Relaxed surfaces of MgBeTe2 (I-42d)

Miller indices refer to the conventional cell with roughly a = 6.2 Å, c = 11.8 Å. A slab's termination, or an adsorbate's site, needn't be the most stable one. Unless it was free, the lattice is the bulk crystal's, which may come from another functional.

A (110) slab with CO added as an adsorbate (4 Be, 1 C, 4 Mg, 1 O and 8 Te atoms), relaxed in r2SCAN+rVV10 with the first 8 atoms held:
18
Lattice="7.2766 0 0 -2.1141 6.9627 0 0 0 21.2032" pbc="T T F"
Te 2.864 6.203 5.767
Te -0.066 2.447 6.085
Be 6.991 0.127 6.631
Mg 2.356 3.64 6.568
Te -0.929 5.9 8.1
Be -0.94 3.406 8.155
Mg 1.684 6.911 8.165
Te 3.996 2.692 8.542
Te 0.353 2.703 10.176
Be 2.707 3.412 10.544
Mg -1.938 6.913 10.532
Te 2.715 5.904 10.58
Mg 5.998 3.66 12.158
Be 3.54 0.048 12.363
Te 3.567 2.493 12.634
Te -0.816 6.225 12.954
C 2.286 6.506 13.786
O 2.804 6.184 14.737

A (110) slab with CO added as an adsorbate (4 Be, 1 C, 4 Mg, 1 O and 8 Te atoms), relaxed in r2SCAN+rVV10 with the first 8 atoms held:
18
Lattice="7.2766 0 0 -2.1141 6.9627 0 0 0 21.2032" pbc="T T F"
Te 2.864 6.203 5.767
Te -0.066 2.447 6.085
Be 6.991 0.127 6.631
Mg 2.356 3.64 6.568
Te -0.929 5.9 8.1
Be -0.94 3.406 8.155
Mg 1.684 6.911 8.165
Te 3.996 2.692 8.542
Te 0.354 2.685 10.159
Be 2.695 3.41 10.536
Mg -1.956 6.891 10.533
Te 2.7 5.905 10.611
Be 3.349 0.141 12.081
Mg 6.134 3.527 12.297
Te 3.584 2.463 12.608
Te -0.775 6.199 12.937
C -0.104 2.707 14.192
O 0.274 2.466 15.221

A (110) slab with CO added as an adsorbate (4 Be, 1 C, 4 Mg, 1 O and 8 Te atoms), relaxed in r2SCAN+rVV10 with the first 8 atoms held:
18
Lattice="7.2766 0 0 -2.1141 6.9627 0 0 0 21.2032" pbc="T T F"
Te 2.864 6.203 5.767
Te -0.066 2.447 6.085
Be 6.991 0.127 6.631
Mg 2.356 3.64 6.568
Te -0.929 5.9 8.1
Be -0.94 3.406 8.155
Mg 1.684 6.911 8.165
Te 3.996 2.692 8.542
Te 0.347 2.694 10.173
Be 2.693 3.408 10.537
Mg -1.951 6.899 10.528
Te 2.71 5.902 10.604
Be 3.364 0.139 12.072
Mg 6.126 3.543 12.318
Te 3.599 2.458 12.598
Te -0.759 6.199 12.921
O -0.053 2.637 13.988
C 0.71 2.143 14.675

A (110) slab (4 Be, 4 Mg and 8 Te atoms), relaxed in r2SCAN+rVV10 with the first 8 atoms held:
16
Lattice="7.2766 0 0 -2.1141 6.9627 0 0 0 21.2032" pbc="T T F"
Te 2.864 6.203 5.767
Te -0.066 2.447 6.085
Be 6.991 0.127 6.631
Mg 2.356 3.64 6.568
Te -0.929 5.9 8.1
Be -0.94 3.406 8.155
Mg 1.684 6.911 8.165
Te 3.996 2.692 8.542
Te 0.357 2.695 10.164
Be 2.7 3.41 10.546
Mg -1.951 6.911 10.542
Te 2.712 5.902 10.602
Be 3.357 0.129 12.074
Mg 6.002 3.638 12.147
Te 3.574 2.448 12.616
Te -0.77 6.205 12.939
